Relaxed point defects in Y2Ru2O7 (Fd-3m)

Each is one defect in a periodic cell, named by the atoms that it adds and removes. Nearby atoms may have rearranged, and its site needn't be the most stable one. Unless it was free, the lattice is the bulk crystal's, which may come from another functional.

One interstitial Al atom (AlO56Ru16Y16, net moment 1 μB), relaxed in r2SCAN with the lattice free:
89
Lattice="0.0507 10.1597 -0.0486 -5.0369 5.0059 10.149 0.1674 20.2221 20.2824" pbc="T T T"
O -1.225 3.79 3.8
O -1.196 6.71 3.788
O -1.303 11.03 3.753
Ru -2.483 7.597 5.047
Ru -0.086 10.121 4.97
Y -2.458 12.684 5.044
O -1.224 8.835 5.938
O -1.58 6.315 6.32
O -1 11.358 6.346
O -1.082 13.939 6.676
Ru -2.399 15.19 7.545
Y -2.501 10.117 7.602
Y 0.105 17.712 7.555
O -3.713 6.286 8.443
O -1.163 11.785 8.85
O -3.291 13.917 8.812
O -1.12 16.099 8.82
O -4.123 8.806 8.886
O -1.178 8.862 8.861
O -3.719 11.385 9.255
Ru -4.984 10.097 10.133
Ru -2.428 12.67 10.097
Y -4.971 15.172 10.11
Y -2.377 17.721 10.088
O -1.156 13.932 10.956
O -3.676 16.459 11.33
O -3.705 9.246 11.406
O -1.525 11.405 11.388
O -3.704 13.526 11.373
O -0.745 16.448 11.391
O -1.115 19.002 11.737
Y -4.995 7.581 12.636
Ru -2.424 10.145 12.631
Ru -4.97 12.639 12.646
Y -2.423 15.214 12.644
O -3.679 11.392 13.516
O -4.138 13.884 13.907
O -1.172 13.948 13.948
O -3.212 19.046 13.877
O -1.078 21.175 13.884
O -1.177 16.96 13.967
O -3.785 16.436 14.165
Al -2.147 18.121 14.952
Y -2.357 22.759 15.141
Y -4.983 10.087 15.178
Y 0.123 15.221 15.194
O -1.064 19.023 16.034
Ru -3.462 16.359 16.177
O -3.541 18.372 16.294
O -3.611 14.29 16.4
O -3.625 21.465 16.428
O -0.692 21.542 16.438
O -1.462 16.41 16.56
O -1.086 24.023 16.928
Ru -4.921 17.582 17.71
Y -2.322 20.259 17.742
Ru -2.292 25.27 17.856
O -3.66 16.374 18.818
O -4.041 18.948 18.902
O -1.108 18.957 19.028
O -1.06 21.85 18.992
O -3.214 23.952 18.962
O -1.038 26.194 19.037
O -3.613 21.462 19.396
Ru -4.896 20.183 20.235
Ru -2.343 22.735 20.27
Y -4.897 25.294 20.265
Y -2.334 27.839 20.268
O -1.062 24.03 21.124
O -3.651 19.313 21.516
O -1.463 21.484 21.549
O -3.608 23.596 21.524
O -0.677 26.57 21.543
O -3.6 26.549 21.551
O -1.047 29.117 21.914
Y -4.93 17.67 22.82
Ru -2.393 20.197 22.812
Ru -4.883 22.751 22.785
Y -2.311 25.298 22.795
O -3.685 21.459 23.676
O -3.197 29.084 24.037
O -3.987 24.02 24.051
O -3.58 26.563 24.454
Ru -4.814 25.307 25.323
O -3.564 24.41 26.606
O -3.599 28.681 26.589
O -3.596 31.619 26.574
Ru -4.824 27.788 27.879
Y -4.805 32.899 27.853
